Relaxed structures from a DFT study of Ta on Al's site in GaAl7N8 (Cm)

They can include metastable forms and reference structures, such as a clean host or a free molecule. Learned potentials proposed many of the starting structures, and made any amorphous part.

A periodic cell (Al55Ga8N64Ta, charge +1, atomic moments summing to 0.7 μB), relaxed in r2SCAN:
128
Lattice="-10.0192 -6.2314 0.0014 10.0192 -6.2314 -0.0014 -0.0004 -6.2314 10.7936" pbc="T T T"
N 3.102 -6.236 0.003
N -1.91 -3.119 0.003
Al -0.002 -3.131 0.001
N 0.653 -10.911 0.773
Al 2.568 -10.914 0.846
Al -2.523 -10.891 0.879
Al -7.507 -7.797 0.904
N -4.391 -7.764 0.921
Al -2.504 -7.794 0.902
N 0.61 -7.841 0.934
Al 2.512 -7.787 0.905
N 5.622 -7.757 0.921
Al 7.509 -7.796 0.902
N -4.419 -4.707 0.928
Al -2.515 -4.673 0.907
N 0.61 -4.65 0.925
Al 2.505 -4.682 0.906
N 5.618 -4.708 0.92
N 0.611 -1.598 0.926
N -1.91 -10.879 2.69
N 3.026 -10.907 2.699
Al 4.987 -10.907 2.699
Ta 0.159 -10.848 2.679
N -6.895 -7.804 2.693
Al -5.002 -7.794 2.695
N -1.9 -7.781 2.703
N 3.118 -7.771 2.698
Al 5.018 -7.778 2.696
N 8.118 -7.79 2.698
Al -0.012 -7.72 2.703
N -1.913 -4.667 2.701
Al -0.01 -4.67 2.7
N 3.116 -4.68 2.696
Al 5.011 -4.676 2.7
Al -0.009 -1.616 2.704
Al -2.49 -12.467 3.603
Al 2.55 -12.516 3.62
Al -7.495 -9.36 3.597
N 5.577 -9.351 3.594
N -4.419 -9.347 3.599
Al -2.534 -9.319 3.6
Al 2.583 -9.298 3.627
Al 7.492 -9.347 3.593
N -4.409 -6.226 3.56
Al -2.507 -6.22 3.601
N 0.592 -6.208 3.603
Al 2.497 -6.219 3.595
N 5.641 -6.229 3.559
N 0.629 -3.138 3.561
N 0.646 -12.573 3.652
N 0.658 -9.226 3.664
N -1.898 -12.46 5.396
Al -0.003 -12.492 5.439
N 3.063 -12.466 5.41
Ga 5.013 -12.462 5.41
N -6.913 -9.349 5.398
Al -5.01 -9.349 5.402
N -1.966 -9.345 5.398
N 3.116 -9.345 5.415
Al 5.023 -9.346 5.409
N 8.057 -9.347 5.39
N -1.91 -6.231 5.398
Al -0.001 -6.224 5.401
N 3.052 -6.233 5.393
Ga 5.005 -6.23 5.395
Ga -0.005 -3.121 5.394
Ga -0.032 -9.325 5.492
Al -2.505 -14.018 6.302
N 0.619 -14.004 6.332
Al 2.511 -14.033 6.31
Al -7.514 -10.903 6.303
N -4.399 -10.874 6.32
Al -2.513 -10.91 6.307
N 0.616 -10.945 6.32
Al 2.515 -10.905 6.31
N 5.627 -10.871 6.324
Al 7.518 -10.906 6.306
N -4.399 -7.823 6.321
Al -2.514 -7.78 6.309
Al 2.511 -7.786 6.312
N 5.625 -7.818 6.318
N 0.616 -7.741 6.338
N 0.612 -4.706 6.317
N -1.899 -14.018 8.094
Al -0.001 -14.02 8.096
N 3.113 -14.025 8.098
N -6.908 -10.905 8.097
Al -5.008 -10.906 8.098
N -1.897 -10.912 8.095
Al 0 -10.915 8.108
N 3.108 -10.905 8.1
Al 5.008 -10.904 8.1
N 8.123 -10.911 8.099
Al -5.01 -7.794 8.099
N -1.902 -7.786 8.098
Al -0.004 -7.793 8.101
N 3.115 -7.801 8.098
Al 5.013 -7.792 8.095
Al 0.002 -4.679 8.089
N 0.631 -6.242 8.934
Al -2.495 -15.579 8.982
N 0.597 -15.577 8.972
Al 2.5 -15.578 8.976
Al -7.491 -12.472 8.982
N -4.416 -12.465 8.992
Al -2.515 -12.465 8.986
N 0.623 -12.47 8.963
Al 2.522 -12.467 8.995
N 5.595 -12.465 8.992
Al 7.493 -12.463 8.981
N -4.384 -9.35 8.954
Al -2.49 -9.351 8.991
N 0.587 -9.352 8.995
Al 2.495 -9.352 8.99
N 5.633 -9.348 8.955
Al -0.005 -15.552 10.737
Ga -0.031 -6.3 10.726
N -1.897 -15.578 10.786
N 3.058 -15.571 10.78
N -6.901 -12.481 10.785
Al -4.995 -12.474 10.788
N -1.964 -12.465 10.792
Ga -0.01 -12.464 10.792
Al 5.007 -12.466 10.791
N 8.052 -12.463 10.788
N 3.048 -9.354 10.79
Ga -5.005 -9.34 10.783
Ga 4.999 -9.348 10.787

A periodic cell (Al27Ga4N32Ta, charge -2, atomic moments summing to 1.2 μB), relaxed in r2SCAN:
64
Lattice="-5.0094 -6.2314 -5.3961 5.0094 -6.2314 5.3961 -5.0098 -6.2314 5.3975" pbc="T T T"
Al -5.076 -7.728 -2.797
N -4.41 -9.319 -1.879
Al -2.515 -9.319 -1.829
Al -2.336 -6.272 -1.773
Al -2.476 -3.099 -1.81
N -4.159 -6.46 -1.618
N -6.9 -12.463 0.008
N -6.936 -9.319 -0.016
Ga -5.004 -9.291 -0.036
N -1.928 -9.322 -0.021
N -1.89 -6.225 0.042
N -1.905 -3.13 0.001
Ga -0.101 -12.43 0.358
N 0.73 -10.724 0.824
Al -7.464 -10.88 0.887
N -4.448 -10.916 0.867
Al -2.558 -10.89 0.862
Al -2.516 -7.774 0.919
N 0.602 -7.8 0.918
Al -2.501 -4.676 0.926
N 0.612 -4.643 0.917
N 0.687 -1.709 0.88
N -4.404 -7.741 0.97
N -2.12 -10.817 2.647
N -1.992 -14.103 2.676
N -6.842 -14.035 2.678
Al -4.961 -14.034 2.669
N -6.881 -10.911 2.706
Al -4.954 -10.898 2.676
N -1.919 -7.765 2.716
Al -0.013 -7.761 2.693
N -1.912 -4.682 2.721
Al -0.016 -4.649 2.693
Ta -0.009 -11.23 2.831
Al -5.017 -7.75 2.75
N -4.379 -12.47 3.544
N -4.436 -15.571 3.594
Al -2.544 -15.603 3.604
Al -2.42 -12.454 3.558
N -4.454 -9.334 3.593
Al -2.553 -9.313 3.595
N 0.682 -9.215 3.561
Al -2.55 -6.224 3.633
N 0.577 -6.197 3.561
Al 2.48 -6.226 3.567
N -4.431 -6.225 3.651
Ga -0.014 -9.415 5.333
Al -5.019 -15.54 5.382
Ga -4.964 -12.455 5.394
N -1.949 -12.482 5.437
Al -0.03 -12.438 5.437
Al -5.01 -9.369 5.38
N -1.955 -9.355 5.382
Al 0.008 -6.239 5.364
N 2.947 -6.235 5.361
Al -2.521 -14.034 6.311
Al -2.51 -10.901 6.296
Al -2.475 -7.8 6.293
N 0.583 -7.775 6.282
Al 2.459 -7.804 6.277
N 0.627 -10.942 6.384
N -1.894 -14.007 8.089
N -1.915 -10.894 8.094
Al -0.01 -10.923 8.159

A periodic cell (Al55Ga8N64Ta, charge -1, atomic moments summing to 1.9 μB), relaxed in r2SCAN:
128
Lattice="-10.0192 -6.2314 0.0014 10.0192 -6.2314 -0.0014 -0.0004 -6.2314 10.7936" pbc="T T T"
Ga 5 -9.342 0.001
N -6.913 -6.241 0.003
Al -5.012 -6.236 0.004
N -1.971 -6.231 0.004
N 3.096 -6.23 0
N -1.913 -3.121 0.006
Al -0.004 -3.117 0
N 0.632 -10.87 0.805
Al -2.528 -10.905 0.883
Al 2.496 -10.91 0.885
Al -7.52 -7.789 0.913
N -4.396 -7.759 0.923
Al -2.507 -7.799 0.911
N 0.606 -7.812 0.913
Al 2.504 -7.783 0.91
N 5.629 -7.753 0.915
Al 7.517 -7.789 0.906
N -4.415 -4.706 0.932
Al -2.517 -4.672 0.912
Al 2.51 -4.675 0.913
N 5.597 -4.707 0.902
N 0.61 -4.639 0.922
N 0.604 -1.597 0.917
Al -4.982 -10.908 2.704
N -2.047 -10.92 2.663
N 3.056 -10.907 2.71
Al 4.985 -10.91 2.707
N -6.881 -7.807 2.69
Al -4.997 -7.799 2.704
N -1.901 -7.787 2.705
N 3.158 -7.752 2.681
Al 5.035 -7.774 2.696
N 8.111 -7.808 2.701
Al -0.004 -7.696 2.689
N -1.91 -4.672 2.701
Al -0.008 -4.667 2.699
N 3.129 -4.675 2.7
Al -0.007 -1.633 2.698
Ta 0.095 -10.845 2.909
Al -2.484 -12.461 3.608
Al 2.52 -12.514 3.617
Al -7.494 -9.355 3.597
Al -2.5 -9.366 3.604
N 5.587 -9.352 3.599
Al 7.495 -9.353 3.596
N -4.421 -9.342 3.61
Al 2.6 -9.285 3.624
N 0.779 -9.044 3.622
N -4.397 -6.228 3.563
Al -2.5 -6.231 3.602
N 0.598 -6.176 3.597
Al 2.502 -6.222 3.589
N 5.632 -6.239 3.577
N 0.631 -3.159 3.561
N 0.678 -12.719 3.669
Ga 0.004 -15.562 5.396
N -1.929 -12.47 5.42
N 3.075 -12.463 5.413
Ga 5.013 -12.462 5.41
Al -0.009 -12.409 5.378
Ga -0.034 -9.436 5.354
N 3.143 -9.35 5.426
N -6.921 -9.346 5.405
Al -5.008 -9.344 5.405
N -2.006 -9.337 5.424
Al 5.031 -9.348 5.416
N 8.059 -9.347 5.394
N -1.906 -6.232 5.399
Al 0.009 -6.249 5.397
N 3.037 -6.24 5.398
Ga 4.995 -6.239 5.402
Al -2.502 -14.018 6.311
N 0.6 -13.975 6.332
Al 2.489 -14.018 6.305
Al -7.524 -10.905 6.304
N -4.415 -10.877 6.33
Al -2.518 -10.91 6.309
Al 2.515 -10.903 6.315
N 5.638 -10.874 6.331
Al 7.529 -10.909 6.303
N -4.403 -7.818 6.333
Al -2.509 -7.781 6.313
N 0.593 -7.783 6.321
Al 2.48 -7.806 6.303
N 5.625 -7.822 6.331
N 0.604 -4.708 6.32
N 0.649 -10.951 6.403
N -1.907 -14.016 8.107
Al -0.006 -14.009 8.093
N 3.102 -14.026 8.101
Al 4.999 -14.022 8.101
N -6.921 -10.903 8.103
Al -5.022 -10.904 8.104
N -1.911 -10.911 8.109
Al -0.008 -10.908 8.126
N 3.121 -10.901 8.114
Al 5.013 -10.904 8.104
N 8.118 -10.909 8.1
N -1.91 -7.787 8.107
Al -0.008 -7.8 8.084
N 3.102 -7.794 8.099
Al 5 -7.792 8.099
Al 0.001 -4.678 8.097
N 0.617 -6.247 8.94
Al -2.495 -15.577 8.992
N 0.584 -15.568 8.975
Al 2.484 -15.577 8.992
Al -7.512 -12.467 8.996
N -4.428 -12.464 8.998
Al -2.524 -12.464 8.995
N 0.618 -12.464 8.972
Al 2.514 -12.463 8.994
N 5.597 -12.466 8.994
Al 7.5 -12.466 8.987
N -4.394 -9.348 8.96
Al -2.498 -9.348 8.997
N 0.585 -9.346 9.006
Al 2.489 -9.348 8.991
N 5.63 -9.344 8.957
N -1.913 -15.575 10.788
Al -0.009 -15.57 10.77
N 3.052 -15.571 10.792
Ga -0.015 -12.457 10.792
Al 4.999 -12.465 10.789
N 8.052 -12.469 10.78
N 3.041 -9.345 10.791
Ga 4.992 -9.345 10.789
Ga -0.015 -6.237 10.775

A periodic cell (Al27Ga4N32Ta, charge -1, atomic moments summing to 1.8 μB), relaxed in r2SCAN:
64
Lattice="-5.0094 -6.2314 -5.3961 5.0094 -6.2314 5.3961 -5.0098 -6.2314 5.3975" pbc="T T T"
Al -5.06 -7.793 -2.734
N -4.407 -9.341 -1.876
Al -2.512 -9.314 -1.838
Al -2.375 -6.262 -1.786
N -4.214 -6.474 -1.667
N -6.928 -12.438 -0.017
Ga -0.051 -12.417 0.031
N -6.97 -9.306 -0.022
Ga -5.028 -9.296 -0.036
N -1.937 -9.303 -0.038
N -1.916 -6.202 0.022
N -1.915 -3.092 -0.008
Al -0.016 -3.085 -0.013
N 0.647 -10.799 0.782
Al -7.51 -10.871 0.869
N -4.454 -10.905 0.867
Al -2.559 -10.859 0.857
Al -2.526 -7.759 0.897
N 0.588 -7.793 0.901
N -4.417 -7.733 0.936
Al -2.512 -4.644 0.898
N 0.599 -4.604 0.906
N 0.608 -1.575 0.897
N -2.113 -10.798 2.637
N -6.868 -14.018 2.662
Al -4.984 -14.002 2.658
N -1.954 -14.034 2.677
N -6.932 -10.891 2.692
Al -4.987 -10.874 2.672
Al -5.033 -7.748 2.698
N -1.927 -7.746 2.692
Al -0.028 -7.739 2.675
N -1.92 -4.644 2.695
Al -0.025 -4.646 2.678
Ta 0.024 -11.142 2.843
N -4.399 -12.442 3.537
Al -2.547 -15.562 3.584
N -4.439 -15.545 3.571
Al -2.453 -12.406 3.558
N -4.473 -9.301 3.591
Al -2.566 -9.29 3.579
Al 2.521 -9.299 3.582
N 0.659 -9.188 3.557
N -4.416 -6.204 3.56
Al -2.526 -6.198 3.588
N 0.57 -6.184 3.56
Al 2.469 -6.203 3.56
Ga -0.043 -9.364 5.334
Al -5.036 -15.533 5.363
N -1.959 -12.453 5.415
Ga -4.988 -12.431 5.383
Al -0.044 -12.43 5.416
N -1.997 -9.312 5.378
Al -0.016 -6.215 5.36
N 3.001 -6.202 5.362
Al -2.535 -14.003 6.295
Al -2.522 -10.876 6.283
N 0.614 -10.915 6.336
Al -2.512 -7.755 6.286
Al 2.469 -7.767 6.275
N 0.588 -7.739 6.278
N -1.909 -13.981 8.077
N -1.916 -10.879 8.078
Al -0.017 -10.879 8.101

A periodic cell (Al55Ga8N64Ta, charge -1, atomic moments summing to 1.8 μB), relaxed in r2SCAN:
128
Lattice="-10.0192 -6.2314 0.0014 10.0192 -6.2314 -0.0014 -0.0004 -6.2314 10.7936" pbc="T T T"
Ga -0.029 -12.447 0.045
Ga 5.012 -9.336 -0.001
N -6.9 -6.235 0.004
Al -5 -6.232 0.002
N -1.903 -3.116 0.002
N 0.66 -10.826 0.806
Al -2.532 -10.888 0.881
Al 2.515 -10.897 0.884
Al -7.508 -7.789 0.909
N -4.382 -7.756 0.916
Al -2.492 -7.794 0.904
N 0.612 -7.803 0.913
Al 2.508 -7.782 0.907
N 5.626 -7.751 0.92
Al 7.515 -7.787 0.908
N -4.4 -4.703 0.927
Al -2.504 -4.667 0.909
Al 2.517 -4.674 0.909
N 5.592 -4.7 0.897
N 0.616 -4.639 0.923
N 0.627 -1.612 0.911
Al -4.972 -10.911 2.706
N 3.09 -10.919 2.707
Al 5.004 -10.902 2.702
N -2.088 -10.831 2.66
N -6.856 -7.822 2.683
Al -4.98 -7.803 2.694
N -1.903 -7.771 2.702
Al 0.001 -7.761 2.695
N 3.135 -7.775 2.691
Al 5.03 -7.777 2.704
N 8.09 -7.836 2.701
N -1.904 -4.674 2.701
Al -0.001 -4.677 2.701
N 3.131 -4.682 2.699
Al -0.024 -1.592 2.684
Ta 0.04 -11.172 2.863
Al 2.646 -12.527 3.631
Al -2.431 -12.437 3.587
Al -7.496 -9.358 3.594
N 5.588 -9.355 3.603
Al 7.492 -9.36 3.601
N -4.435 -9.333 3.618
Al -2.534 -9.322 3.603
Al 2.533 -9.319 3.601
N 0.676 -9.213 3.581
N -4.395 -6.229 3.565
Al -2.491 -6.226 3.6
N 0.597 -6.209 3.597
Al 2.502 -6.23 3.59
N 5.652 -6.242 3.571
N 0.623 -3.146 3.553
N 0.816 -12.732 3.75
Ga 0.005 -15.571 5.393
N -1.938 -12.481 5.441
Al -0.029 -12.456 5.433
N 3.117 -12.469 5.438
Ga -0.024 -9.386 5.361
N 3.115 -9.352 5.406
Al 5.011 -9.351 5.405
N 8.061 -9.35 5.398
N -6.925 -9.346 5.407
Al -5.016 -9.345 5.406
N -1.98 -9.342 5.407
Ga -4.971 -6.233 5.428
N -1.906 -6.233 5.401
Al 0.009 -6.242 5.398
N 3.045 -6.237 5.399
Ga 5.007 -6.238 5.387
Al -2.519 -14.028 6.314
N 0.606 -13.991 6.347
Al 2.496 -14.022 6.313
Al -7.522 -10.907 6.308
N -4.414 -10.874 6.326
Al -2.518 -10.91 6.303
Al 2.518 -10.906 6.308
N 5.644 -10.865 6.33
Al 7.534 -10.907 6.309
N -4.385 -7.831 6.334
Al -2.494 -7.79 6.314
N 0.601 -7.768 6.326
Al 2.49 -7.8 6.304
N 5.61 -7.829 6.325
N 0.606 -4.709 6.325
N 0.637 -10.942 6.35
N -1.904 -14.016 8.104
Al -0.005 -14.018 8.104
N 3.114 -14.024 8.104
Al -10.014 -10.912 8.112
N -6.917 -10.904 8.107
Al -5.017 -10.904 8.101
N -1.899 -10.905 8.1
Al 0.002 -10.901 8.102
N 3.12 -10.899 8.104
Al 5.016 -10.902 8.103
N 8.122 -10.909 8.101
Al -5.008 -7.794 8.103
N -1.899 -7.787 8.104
Al 0.002 -7.785 8.1
N 3.105 -7.794 8.1
Al 5.003 -7.79 8.097
Al -2.49 -15.577 8.99
N 0.593 -15.566 8.978
Al 2.49 -15.575 8.992
Al -7.517 -12.468 9.003
N -4.42 -12.462 8.994
Al -2.516 -12.46 8.986
N 0.62 -12.459 8.958
Al 2.517 -12.461 8.993
N 5.598 -12.465 8.99
Al 7.505 -12.465 8.988
N -4.384 -9.351 8.96
Al -2.488 -9.346 8.994
N 0.588 -9.348 8.994
Al 2.49 -9.349 8.99
N 5.633 -9.342 8.953
N 0.615 -6.241 8.967
N -1.906 -15.567 10.778
Al 0 -15.558 10.776
N 3.071 -15.565 10.787
N -1.96 -12.456 10.789
Ga -0.003 -12.452 10.789
N 3.099 -12.462 10.79
Al 5.004 -12.462 10.79
N 8.036 -12.462 10.781
Al 0.008 -9.349 10.789
N 3.05 -9.345 10.785
Ga 4.997 -9.342 10.785

A periodic cell (Al27Ga4N32Ta, charge -1, atomic moments summing to 1.9 μB), relaxed in r2SCAN:
64
Lattice="-5.0094 -6.2314 -5.3961 5.0094 -6.2314 5.3961 -5.0098 -6.2314 5.3975" pbc="T T T"
Al -5.009 -7.827 -2.685
N -4.37 -9.382 -1.859
Al -2.479 -9.358 -1.812
Al -2.518 -6.267 -1.782
Al -2.44 -3.068 -1.758
N -4.386 -6.38 -1.711
N -6.924 -9.334 -0.015
Ga -4.982 -9.35 -0.027
N -1.92 -9.348 -0.016
Al -5 -6.257 0.031
N -1.944 -6.23 0.011
N -1.858 -3.123 0.039
Al -0.001 -9.346 0.06
Al -7.449 -10.923 0.831
N -4.406 -10.946 0.905
Al -2.493 -10.902 0.913
N -4.379 -7.787 0.928
Al -2.493 -7.804 0.907
N 0.648 -7.764 0.884
Al -2.497 -4.674 0.914
N 0.634 -4.638 0.928
N 0.625 -1.598 0.927
Ta 0.197 -10.771 2.6
N -6.897 -14.024 2.698
Al -5.003 -14.009 2.728
N -1.895 -14.036 2.711
N -6.972 -10.909 2.697
Al -5.012 -10.909 2.69
N -1.98 -10.93 2.711
Al 0.003 -7.85 2.665
Al -4.986 -7.81 2.684
N -1.905 -7.795 2.7
N -1.899 -4.673 2.71
Al 0.003 -4.69 2.695
N -4.367 -6.269 3.511
N -4.423 -15.559 3.601
Al -2.526 -15.582 3.6
N -4.398 -12.45 3.563
Al -2.489 -12.472 3.605
N -4.424 -9.356 3.605
Al -2.496 -9.364 3.582
Al -2.476 -6.245 3.592
N 0.594 -6.232 3.564
Al 2.487 -6.241 3.576
N 0.738 -9.127 3.781
Ga -5.025 -6.299 5.322
N -1.89 -12.467 5.408
Ga -5.003 -12.439 5.393
Al -4.978 -9.357 5.413
N -1.958 -9.353 5.404
N -1.851 -6.268 5.381
Al 0.042 -6.26 5.373
N 3.044 -6.246 5.384
Ga -0.008 -9.325 5.485
N -4.272 -17.188 6
Al -2.488 -14.025 6.302
Al -2.488 -10.919 6.307
N 0.62 -10.948 6.34
Al -2.492 -7.785 6.303
Al 2.513 -7.799 6.317
N 0.633 -7.735 6.375
N -1.862 -14.01 8.088
N -1.88 -10.919 8.099
Al 0.019 -10.909 8.125

A periodic cell (Al55Ga8N64Ta, charge -1, atomic moments summing to 1.9 μB), relaxed in r2SCAN:
128
Lattice="-10.0192 -6.2314 0.0014 10.0192 -6.2314 -0.0014 -0.0004 -6.2314 10.7936" pbc="T T T"
N -1.905 -3.117 0.002
Al 0.005 -3.119 0.001
Al -0.01 -9.342 0.064
N 0.731 -10.944 0.634
Al 2.559 -10.916 0.842
Al -2.491 -10.893 0.915
Al -7.509 -7.788 0.906
N -4.392 -7.761 0.923
Al -2.5 -7.796 0.908
N 0.644 -7.761 0.886
Al 2.519 -7.779 0.9
N 5.636 -7.751 0.92
Al 7.523 -7.789 0.908
N -4.409 -4.705 0.927
Al -2.51 -4.671 0.908
Al 2.514 -4.676 0.908
N 5.621 -4.706 0.912
N 0.617 -4.629 0.92
N 0.613 -1.604 0.927
Ta 0.131 -10.732 2.615
Al -4.986 -10.909 2.703
N -2.021 -10.934 2.72
N 3.044 -10.902 2.697
Al 4.979 -10.906 2.7
N -6.901 -7.792 2.695
Al -5.005 -7.789 2.701
N -1.928 -7.773 2.705
Al -0.013 -7.84 2.665
N 3.141 -7.769 2.687
Al 5.023 -7.783 2.696
N 8.114 -7.811 2.703
N -1.905 -4.668 2.696
Al -0.001 -4.687 2.696
N 3.124 -4.678 2.699
Al -0.003 -1.592 2.713
Al -2.497 -12.482 3.611
Al 2.479 -12.491 3.606
Al -7.499 -9.353 3.593
Al -2.508 -9.351 3.584
N 5.588 -9.355 3.598
Al 7.498 -9.357 3.591
N -4.427 -9.339 3.607
Al 2.576 -9.295 3.636
N -4.404 -6.221 3.56
Al -2.499 -6.224 3.595
N 0.582 -6.227 3.577
Al 2.482 -6.233 3.58
N 5.626 -6.244 3.572
N 0.625 -3.148 3.558
N 0.61 -12.598 3.674
N 0.746 -9.126 3.769
N -1.908 -12.468 5.413
Al -0.003 -12.487 5.42
N 3.057 -12.462 5.404
Ga 5.003 -12.46 5.399
N -6.92 -9.348 5.4
Al -5.013 -9.346 5.398
N -1.964 -9.347 5.402
N 3.149 -9.349 5.433
Al 5.037 -9.35 5.414
N 8.058 -9.348 5.392
N -1.905 -6.236 5.396
Al 0.01 -6.239 5.38
N 3.039 -6.235 5.391
Ga 4.993 -6.236 5.396
Ga 0 -3.118 5.392
Ga -0.013 -9.321 5.476
Al -2.499 -14.018 6.309
N 0.61 -14.004 6.344
Al 2.499 -14.025 6.306
Al -7.522 -10.904 6.304
N -4.405 -10.874 6.32
Al -2.511 -10.91 6.301
N 0.615 -10.947 6.331
Al 2.509 -10.902 6.306
N 5.64 -10.879 6.325
Al 7.531 -10.914 6.304
N -4.399 -7.821 6.321
Al -2.508 -7.786 6.302
Al 2.508 -7.794 6.309
N 5.631 -7.817 6.323
N 0.607 -4.709 6.319
N 0.62 -7.731 6.358
Al 0.009 -17.131 8.11
Al -5.003 -14.024 8.098
N -1.9 -14.014 8.098
Al 0 -14.023 8.113
N 3.113 -14.024 8.096
N -6.915 -10.899 8.101
Al -5.015 -10.902 8.098
N -1.899 -10.907 8.095
Al 0.001 -10.909 8.1
N 3.114 -10.903 8.1
Al 5.012 -10.903 8.097
N 8.124 -10.911 8.097
Al -5.01 -7.791 8.098
N -1.904 -7.787 8.098
Al -0.005 -7.789 8.099
N 3.121 -7.797 8.098
N 0.627 -12.455 8.948
N -4.378 -9.348 8.95
N 0.637 -6.253 8.914
Al -2.487 -15.578 8.989
N 0.582 -15.563 8.998
Al 2.478 -15.572 8.995
Al -7.494 -12.47 8.991
N -4.411 -12.46 8.986
Al -2.51 -12.461 8.987
Al 2.523 -12.464 8.993
N 5.604 -12.463 8.988
Al 7.505 -12.462 8.988
Al -2.486 -9.348 8.992
N 0.591 -9.349 8.994
Al 2.499 -9.348 8.99
N 5.634 -9.349 8.95
Ga -0.006 -6.286 10.729
N -1.928 -15.57 10.779
N 3.086 -15.56 10.778
N -6.872 -12.492 10.78
Al -4.985 -12.474 10.787
N -1.964 -12.456 10.789
N 3.119 -12.453 10.788
Al 5.019 -12.458 10.79
N 8.062 -12.467 10.785
Ga -0.002 -12.44 10.78
Ga -4.998 -9.335 10.785
N 3.053 -9.349 10.789
Ga 5.009 -9.349 10.789

A periodic cell (Al27Ga4N32Ta, charge +2), relaxed in HSE06:
64
Lattice="-5.0094 -6.2314 -5.3961 5.0094 -6.2314 5.3961 -5.0098 -6.2314 5.3975" pbc="T T T"
Al -5.02 -7.857 -2.711
Al -7.52 -9.354 -1.812
N -4.379 -9.357 -1.83
Al -2.483 -9.355 -1.81
N -4.398 -6.276 -1.776
Al -2.439 -6.264 -1.785
Al -2.416 -3.082 -1.78
N -6.964 -9.341 -0.008
Ga -5.014 -9.343 -0.006
N -1.899 -9.348 0.002
N -1.952 -6.235 0.008
Ga -0.003 -6.22 0.011
N -1.899 -3.112 0.012
Al 0.006 -3.126 0.013
Al -5.02 -6.252 0.069
Al -2.541 -10.898 0.846
Al -7.439 -10.91 0.867
N -4.414 -10.934 0.925
N 0.628 -10.875 0.868
N -4.391 -7.774 0.926
Al -2.501 -7.796 0.907
N 0.611 -7.824 0.922
Al -2.495 -4.67 0.909
N 0.615 -4.645 0.925
N 0.613 -1.582 0.921
N -6.903 -14.024 2.699
Al -5.004 -14.018 2.695
N -1.897 -14.018 2.702
N -6.962 -10.907 2.702
Al -5.02 -10.906 2.703
N -1.888 -10.899 2.699
Ta 0.053 -10.904 2.702
Al -5.007 -7.788 2.694
N -1.897 -7.798 2.703
Al -0.01 -7.722 2.685
N -1.896 -4.669 2.699
Al 0.002 -4.671 2.703
N -4.38 -6.233 3.546
N -4.411 -15.575 3.578
N -4.401 -12.458 3.564
Al -2.526 -12.51 3.626
N -4.434 -9.349 3.6
Al -2.551 -9.299 3.62
N 0.64 -9.301 3.584
Al -2.483 -6.223 3.589
N 0.598 -6.22 3.601
Al 2.498 -6.222 3.582
Al -5.016 -15.53 5.343
Ga -5.034 -6.29 5.337
N -1.903 -12.462 5.398
N -1.958 -9.346 5.394
N -1.901 -6.239 5.392
Al 0.005 -6.234 5.393
N 3.054 -6.228 5.394
Ga -0.025 -9.329 5.472
Al -2.501 -14.022 6.304
Al -2.507 -10.909 6.31
N 0.613 -10.935 6.306
Al -2.501 -7.78 6.306
Al 2.508 -7.792 6.302
N 0.618 -7.749 6.318
N -1.896 -14.009 8.095
N -1.892 -10.909 8.094
Al 0.003 -10.906 8.095

A periodic cell (Al27Ga4N32Ta, charge +1, net moment 1 μB), relaxed in HSE06:
64
Lattice="-5.0094 -6.2314 -5.3961 5.0094 -6.2314 5.3961 -5.0098 -6.2314 5.3975" pbc="T T T"
Al -5.021 -7.841 -2.696
N -4.379 -9.367 -1.838
Al -2.486 -9.357 -1.813
N -4.373 -6.337 -1.753
Al -2.468 -6.28 -1.775
Al -2.429 -3.069 -1.769
N -6.956 -9.338 -0.013
Ga -5.008 -9.345 -0.012
N -1.903 -9.349 -0.006
Al -5.016 -6.261 0.036
N -1.942 -6.236 0.016
Ga 0.002 -6.232 0.009
N -1.894 -3.111 0.022
Al 0.01 -3.125 0.016
N 0.648 -10.91 0.783
Al -7.456 -10.911 0.85
N -4.42 -10.934 0.927
Al -2.526 -10.891 0.889
N -4.389 -7.778 0.927
Al -2.499 -7.799 0.908
N 0.61 -7.839 0.926
Al -2.5 -4.672 0.907
N 0.614 -4.651 0.925
N 0.606 -1.585 0.923
N -6.896 -14.029 2.695
Al -5.002 -14.013 2.703
N -1.902 -14.015 2.704
N -6.996 -10.907 2.703
Al -5.031 -10.909 2.705
N -1.919 -10.885 2.701
Ta 0.156 -10.839 2.692
Al -5.005 -7.794 2.69
N -1.901 -7.793 2.704
Al -0.014 -7.724 2.694
N -1.903 -4.668 2.7
Al -0.003 -4.67 2.699
N -4.382 -6.243 3.534
N -4.413 -15.577 3.573
Al -2.513 -15.576 3.583
N -4.402 -12.458 3.569
Al -2.499 -12.466 3.607
N -4.445 -9.353 3.602
Al -2.544 -9.325 3.601
Al -2.489 -6.229 3.589
N 0.595 -6.21 3.597
Al 2.494 -6.219 3.584
N 0.652 -9.223 3.656
Al -5.017 -15.557 5.346
Ga -5.044 -6.288 5.332
N -1.906 -12.467 5.4
N -1.973 -9.345 5.398
N -1.892 -6.244 5.387
Al 0.011 -6.232 5.395
N 3.039 -6.228 5.392
Ga -0.037 -9.323 5.481
Al -2.502 -14.024 6.302
Al -2.505 -10.913 6.305
N 0.61 -10.941 6.303
Al -2.509 -7.781 6.305
Al 2.505 -7.786 6.309
N 0.617 -7.742 6.333
N -1.893 -14.005 8.094
N -1.891 -10.911 8.092
Al 0.005 -10.912 8.09
